Relaxed surfaces of TaCoSi (Pnma)

Miller indices refer to the conventional cell with roughly a = 6.2 Å, b = 3.6 Å, c = 7.0 Å. A slab's termination, or an adsorbate's site, needn't be the most stable one. Unless it was free, the lattice is the bulk crystal's, which may come from another functional.

A (210) slab with C added as an adsorbate (CCo16Si16Ta16), relaxed in RPBE with the first 28 atoms held:
49
Lattice="7.0748 0 0 0 9.649 0 0 0 23.4682" pbc="T T F"
Si 4.396 0.373 6.137
Si 6.216 5.198 6.137
Ta 5.73 2.663 6.595
Ta 4.882 7.487 6.595
Co 4.023 4.705 6.917
Co 6.589 9.529 6.917
Co 3.141 2.149 7.055
Co 0.397 6.974 7.055
Si 0.895 1.651 7.384
Si 2.642 6.475 7.384
Ta 1.297 4.235 7.459
Ta 2.24 9.06 7.459
Si 4.336 3.225 8.666
Si 6.276 8.049 8.666
Ta 4.806 0.611 8.807
Ta 5.806 5.435 8.807
Co 6.622 2.65 9.174
Co 3.99 7.474 9.174
Co 0.477 0.158 9.367
Co 3.061 4.982 9.367
Ta 2.217 2.142 9.745
Ta 1.32 6.967 9.745
Si 0.819 4.391 10.019
Si 2.718 9.216 10.019
Si 6.256 1.21 10.949
Si 4.356 6.035 10.949
Ta 4.858 3.459 11.223
Ta 5.754 8.284 11.223
Co 4.01 0.624 11.603
Co 6.607 5.459 11.62
Co 0.438 2.956 11.793
Co 3.093 7.768 11.795
Ta 2.266 4.98 12.14
Ta 1.279 0.181 12.153
Si 2.732 2.385 12.295
Si 0.819 7.216 12.295
Ta 5.777 1.387 13.517
Si 6.174 3.955 13.547
Si 4.41 8.818 13.545
Ta 4.751 6.201 13.595
Co 3.931 3.46 13.895
Co 6.684 8.275 13.996
Co 3.044 0.922 14.061
Co 0.399 5.781 14.137
Ta 1.331 2.934 14.367
Ta 2.226 7.781 14.374
Si 0.863 0.43 14.831
Si 2.631 5.21 14.836
C 6.27 6.829 14.937

A (210) slab with C added as an adsorbate (CCo16Si16Ta16), relaxed in RPBE with the first 28 atoms held:
49
Lattice="7.0748 0 0 0 9.649 0 0 0 23.4682" pbc="T T F"
Si 4.396 0.373 6.137
Si 6.216 5.198 6.137
Ta 5.73 2.663 6.595
Ta 4.882 7.487 6.595
Co 4.023 4.705 6.917
Co 6.589 9.529 6.917
Co 3.141 2.149 7.055
Co 0.397 6.974 7.055
Si 0.895 1.651 7.384
Si 2.642 6.475 7.384
Ta 1.297 4.235 7.459
Ta 2.24 9.06 7.459
Si 4.336 3.225 8.666
Si 6.276 8.049 8.666
Ta 4.806 0.611 8.807
Ta 5.806 5.435 8.807
Co 6.622 2.65 9.174
Co 3.99 7.474 9.174
Co 0.477 0.158 9.367
Co 3.061 4.982 9.367
Ta 2.217 2.142 9.745
Ta 1.32 6.967 9.745
Si 0.819 4.391 10.019
Si 2.718 9.216 10.019
Si 6.256 1.21 10.949
Si 4.356 6.035 10.949
Ta 4.858 3.459 11.223
Ta 5.754 8.284 11.223
Co 3.994 0.633 11.589
Co 6.634 5.454 11.636
Co 0.448 2.934 11.782
Co 3.078 7.757 11.776
Ta 1.265 0.153 12.169
Ta 2.301 4.99 12.157
Si 2.73 2.386 12.301
Si 0.795 7.208 12.339
Ta 5.685 1.409 13.492
Ta 4.956 6.255 13.541
Si 4.287 8.804 13.525
Si 6.174 3.922 13.559
Co 3.947 3.453 13.921
Co 6.551 8.591 13.909
Co 3.015 0.93 14.061
Co 0.599 5.481 14.121
Ta 1.391 2.984 14.393
Ta 2.062 7.784 14.483
C 6.94 7.013 14.555
Si 2.817 5.259 14.813
Si 0.843 0.527 14.867
